Relaxed structures: LiCd2GaS4

Biaxial strain was applied to LiCd2GaS4 in the (001) plane. Positive strain is tensile. The atoms and the rest of the lattice relaxed, so that the only stress is the imposed one.

LiCd2GaS4 (I-42m), relaxed in LDA (GPAW):
{"group": "I-42m", "cell": {"a": 5.643, "c": 10.813}, "sites": [["Cd", "4d", 0, 0.5, 0.25], ["Ga", "2b", 0, 0, 0.5], ["Li", "2a", 0, 0, 0], ["S", "8i", 0.2408, 0.2408, 0.6138]]}

LiCd2GaS4 (I-42m), relaxed in HSE03 (our DFT code):
{"group": "I-42m", "cell": {"a": 5.757, "c": 11.033}, "sites": [["Cd", "4d", 0, 0.5, 0.25], ["Ga", "2b", 0, 0, 0.5], ["Li", "2a", 0, 0, 0], ["S", "8i", 0.2365, 0.2365, 0.6129]]}

LiCd2GaS4 (I-42m), -3% biaxial strain in the (001) plane, relaxed in HSE06 (our DFT code) (doubtful: two programs disagree under PBEsol):
{"group": "I-42m", "cell": {"a": 5.58, "c": 11.442}, "sites": [["Cd", "4d", 0, 0.5, 0.25], ["Ga", "2b", 0, 0, 0.5], ["Li", "2a", 0, 0, 0], ["S", "8i", 0.2393, 0.2393, 0.6126]]}

LiCd2GaS4 (I-42m), -3% biaxial strain in the (001) plane, relaxed in PBEsol (our DFT code) (doubtful: two programs disagree under PBEsol):
{"group": "I-42m", "cell": {"a": 5.537, "c": 11.344}, "sites": [["Cd", "4d", 0, 0.5, 0.25], ["Ga", "2b", 0, 0, 0.5], ["Li", "2a", 0, 0, 0], ["S", "8i", 0.241, 0.241, 0.6128]]}

LiCd2GaS4 (I-42m), -3% biaxial strain in the (001) plane, relaxed in r2SCAN (our DFT code) (doubtful: two programs disagree under PBEsol):
{"group": "I-42m", "cell": {"a": 5.575, "c": 11.433}, "sites": [["Cd", "4d", 0, 0.5, 0.25], ["Ga", "2b", 0, 0, 0.5], ["Li", "2a", 0, 0, 0], ["S", "8i", 0.2393, 0.2393, 0.6123]]}

LiCd2GaS4 (I-42m), -3% biaxial strain in the (001) plane, relaxed in LDA (GPAW):
{"group": "I-42m", "cell": {"a": 5.474, "c": 11.259}, "sites": [["Cd", "4d", 0, 0.5, 0.25], ["Ga", "2b", 0, 0, 0.5], ["Li", "2a", 0, 0, 0], ["S", "8i", 0.2435, 0.2435, 0.6137]]}

LiCd2GaS4 (I-42m), -3% biaxial strain in the (001) plane, relaxed in HSE03 (our DFT code):
{"group": "I-42m", "cell": {"a": 5.584, "c": 11.452}, "sites": [["Cd", "4d", 0, 0.5, 0.25], ["Ga", "2b", 0, 0, 0.5], ["Li", "2a", 0, 0, 0], ["S", "8i", 0.2394, 0.2394, 0.6126]]}

LiCd2GaS4 (I-42m), -1.5% biaxial strain in the (001) plane, relaxed in HSE06 (our DFT code) (doubtful: two programs disagree under PBEsol):
{"group": "I-42m", "cell": {"a": 5.667, "c": 11.235}, "sites": [["Cd", "4d", 0, 0.5, 0.25], ["Ga", "2b", 0, 0, 0.5], ["Li", "2a", 0, 0, 0], ["S", "8i", 0.2379, 0.2379, 0.6127]]}

LiCd2GaS4 (I-42m), -1.5% biaxial strain in the (001) plane, relaxed in PBEsol (our DFT code) (doubtful: two programs disagree under PBEsol):
{"group": "I-42m", "cell": {"a": 5.623, "c": 11.128}, "sites": [["Cd", "4d", 0, 0.5, 0.25], ["Ga", "2b", 0, 0, 0.5], ["Li", "2a", 0, 0, 0], ["S", "8i", 0.2396, 0.2396, 0.6129]]}

LiCd2GaS4 (I-42m), -1.5% biaxial strain in the (001) plane, relaxed in r2SCAN (our DFT code) (doubtful: two programs disagree under PBEsol):
{"group": "I-42m", "cell": {"a": 5.661, "c": 11.22}, "sites": [["Cd", "4d", 0, 0.5, 0.25], ["Ga", "2b", 0, 0, 0.5], ["Li", "2a", 0, 0, 0], ["S", "8i", 0.2379, 0.2379, 0.6125]]}

LiCd2GaS4 (I-42m), -1.5% biaxial strain in the (001) plane, relaxed in LDA (GPAW):
{"group": "I-42m", "cell": {"a": 5.559, "c": 11.039}, "sites": [["Cd", "4d", 0, 0.5, 0.25], ["Ga", "2b", 0, 0, 0.5], ["Li", "2a", 0, 0, 0], ["S", "8i", 0.2421, 0.2421, 0.6137]]}

LiCd2GaS4 (I-42m), -1.5% biaxial strain in the (001) plane, relaxed in HSE03 (our DFT code):
{"group": "I-42m", "cell": {"a": 5.67, "c": 11.245}, "sites": [["Cd", "4d", 0, 0.5, 0.25], ["Ga", "2b", 0, 0, 0.5], ["Li", "2a", 0, 0, 0], ["S", "8i", 0.2379, 0.2379, 0.6127]]}

LiCd2GaS4 (I-42m), +1.5% biaxial strain in the (001) plane, relaxed in HSE06 (our DFT code) (doubtful: two programs disagree under PBEsol):
{"group": "I-42m", "cell": {"a": 5.839, "c": 10.803}, "sites": [["Cd", "4d", 0, 0.5, 0.25], ["Ga", "2b", 0, 0, 0.5], ["Li", "2a", 0, 0, 0], ["S", "8i", 0.2351, 0.2351, 0.6131]]}

LiCd2GaS4 (I-42m), +1.5% biaxial strain in the (001) plane, relaxed in PBEsol (our DFT code) (doubtful: two programs disagree under PBEsol):
{"group": "I-42m", "cell": {"a": 5.794, "c": 10.675}, "sites": [["Cd", "4d", 0, 0.5, 0.25], ["Ga", "2b", 0, 0, 0.5], ["Li", "2a", 0, 0, 0], ["S", "8i", 0.237, 0.237, 0.6131]]}

LiCd2GaS4 (I-42m), +1.5% biaxial strain in the (001) plane, relaxed in r2SCAN (our DFT code) (doubtful: two programs disagree under PBEsol):
{"group": "I-42m", "cell": {"a": 5.834, "c": 10.769}, "sites": [["Cd", "4d", 0, 0.5, 0.25], ["Ga", "2b", 0, 0, 0.5], ["Li", "2a", 0, 0, 0], ["S", "8i", 0.2352, 0.2352, 0.6128]]}

LiCd2GaS4 (I-42m), +1.5% biaxial strain in the (001) plane, relaxed in LDA (GPAW):
{"group": "I-42m", "cell": {"a": 5.728, "c": 10.579}, "sites": [["Cd", "4d", 0, 0.5, 0.25], ["Ga", "2b", 0, 0, 0.5], ["Li", "2a", 0, 0, 0], ["S", "8i", 0.2396, 0.2396, 0.6139]]}

LiCd2GaS4 (I-42m), +1.5% biaxial strain in the (001) plane, relaxed in HSE03 (our DFT code):
{"group": "I-42m", "cell": {"a": 5.843, "c": 10.813}, "sites": [["Cd", "4d", 0, 0.5, 0.25], ["Ga", "2b", 0, 0, 0.5], ["Li", "2a", 0, 0, 0], ["S", "8i", 0.2351, 0.2351, 0.6131]]}

LiCd2GaS4 (I-42m), +3% biaxial strain in the (001) plane, relaxed in HSE06 (our DFT code) (doubtful: two programs disagree under PBEsol):
{"group": "I-42m", "cell": {"a": 5.926, "c": 10.576}, "sites": [["Cd", "4d", 0, 0.5, 0.25], ["Ga", "2b", 0, 0, 0.5], ["Li", "2a", 0, 0, 0], ["S", "8i", 0.2337, 0.2337, 0.6133]]}

LiCd2GaS4 (I-42m), +3% biaxial strain in the (001) plane, relaxed in PBEsol (our DFT code) (doubtful: two programs disagree under PBEsol):
{"group": "I-42m", "cell": {"a": 5.88, "c": 10.436}, "sites": [["Cd", "4d", 0, 0.5, 0.25], ["Ga", "2b", 0, 0, 0.5], ["Li", "2a", 0, 0, 0], ["S", "8i", 0.2358, 0.2358, 0.6133]]}

LiCd2GaS4 (I-42m), +3% biaxial strain in the (001) plane, relaxed in r2SCAN (our DFT code) (doubtful: two programs disagree under PBEsol):
{"group": "I-42m", "cell": {"a": 5.92, "c": 10.531}, "sites": [["Cd", "4d", 0, 0.5, 0.25], ["Ga", "2b", 0, 0, 0.5], ["Li", "2a", 0, 0, 0], ["S", "8i", 0.2339, 0.2339, 0.613]]}

LiCd2GaS4 (I-42m), +3% biaxial strain in the (001) plane, relaxed in LDA (GPAW):
{"group": "I-42m", "cell": {"a": 5.813, "c": 10.336}, "sites": [["Cd", "4d", 0, 0.5, 0.25], ["Ga", "2b", 0, 0, 0.5], ["Li", "2a", 0, 0, 0], ["S", "8i", 0.2383, 0.2383, 0.614]]}

LiCd2GaS4 (I-42m), +3% biaxial strain in the (001) plane, relaxed in HSE03 (our DFT code):
{"group": "I-42m", "cell": {"a": 5.929, "c": 10.587}, "sites": [["Cd", "4d", 0, 0.5, 0.25], ["Ga", "2b", 0, 0, 0.5], ["Li", "2a", 0, 0, 0], ["S", "8i", 0.2338, 0.2338, 0.6133]]}

LiCd2GaS4 (I-42m), +3% biaxial strain in the (001) plane, other dimensions held, relaxed in HSE06 (our DFT code) (doubtful: two programs disagree under PBEsol):
{"group": "I-42m", "cell": {"a": 5.926, "c": 11.022}, "sites": [["Cd", "4d", 0, 0.5, 0.25], ["Ga", "2b", 0, 0, 0.5], ["Li", "2a", 0, 0, 0], ["S", "8i", 0.2315, 0.2315, 0.6146]]}

LiCd2GaS4 (I-42m), +3% biaxial strain in the (001) plane, other dimensions held, relaxed in PBEsol (our DFT code) (doubtful: two programs disagree under PBEsol):
{"group": "I-42m", "cell": {"a": 5.88, "c": 10.905}, "sites": [["Cd", "4d", 0, 0.5, 0.25], ["Ga", "2b", 0, 0, 0.5], ["Li", "2a", 0, 0, 0], ["S", "8i", 0.2333, 0.2333, 0.6148]]}

LiCd2GaS4 (I-42m), +3% biaxial strain in the (001) plane, other dimensions held, relaxed in r2SCAN (our DFT code) (doubtful: two programs disagree under PBEsol):
{"group": "I-42m", "cell": {"a": 5.92, "c": 10.999}, "sites": [["Cd", "4d", 0, 0.5, 0.25], ["Ga", "2b", 0, 0, 0.5], ["Li", "2a", 0, 0, 0], ["S", "8i", 0.2316, 0.2316, 0.6143]]}

LiCd2GaS4 (I-42m), +3% biaxial strain in the (001) plane, other dimensions held, relaxed in LDA (GPAW):
{"group": "I-42m", "cell": {"a": 5.813, "c": 10.813}, "sites": [["Cd", "4d", 0, 0.5, 0.25], ["Ga", "2b", 0, 0, 0.5], ["Li", "2a", 0, 0, 0], ["S", "8i", 0.2357, 0.2357, 0.6155]]}

LiCd2GaS4 (I-42m), +3% biaxial strain in the (001) plane, other dimensions held, relaxed in HSE03 (our DFT code):
{"group": "I-42m", "cell": {"a": 5.929, "c": 11.033}, "sites": [["Cd", "4d", 0, 0.5, 0.25], ["Ga", "2b", 0, 0, 0.5], ["Li", "2a", 0, 0, 0], ["S", "8i", 0.2315, 0.2315, 0.6146]]}
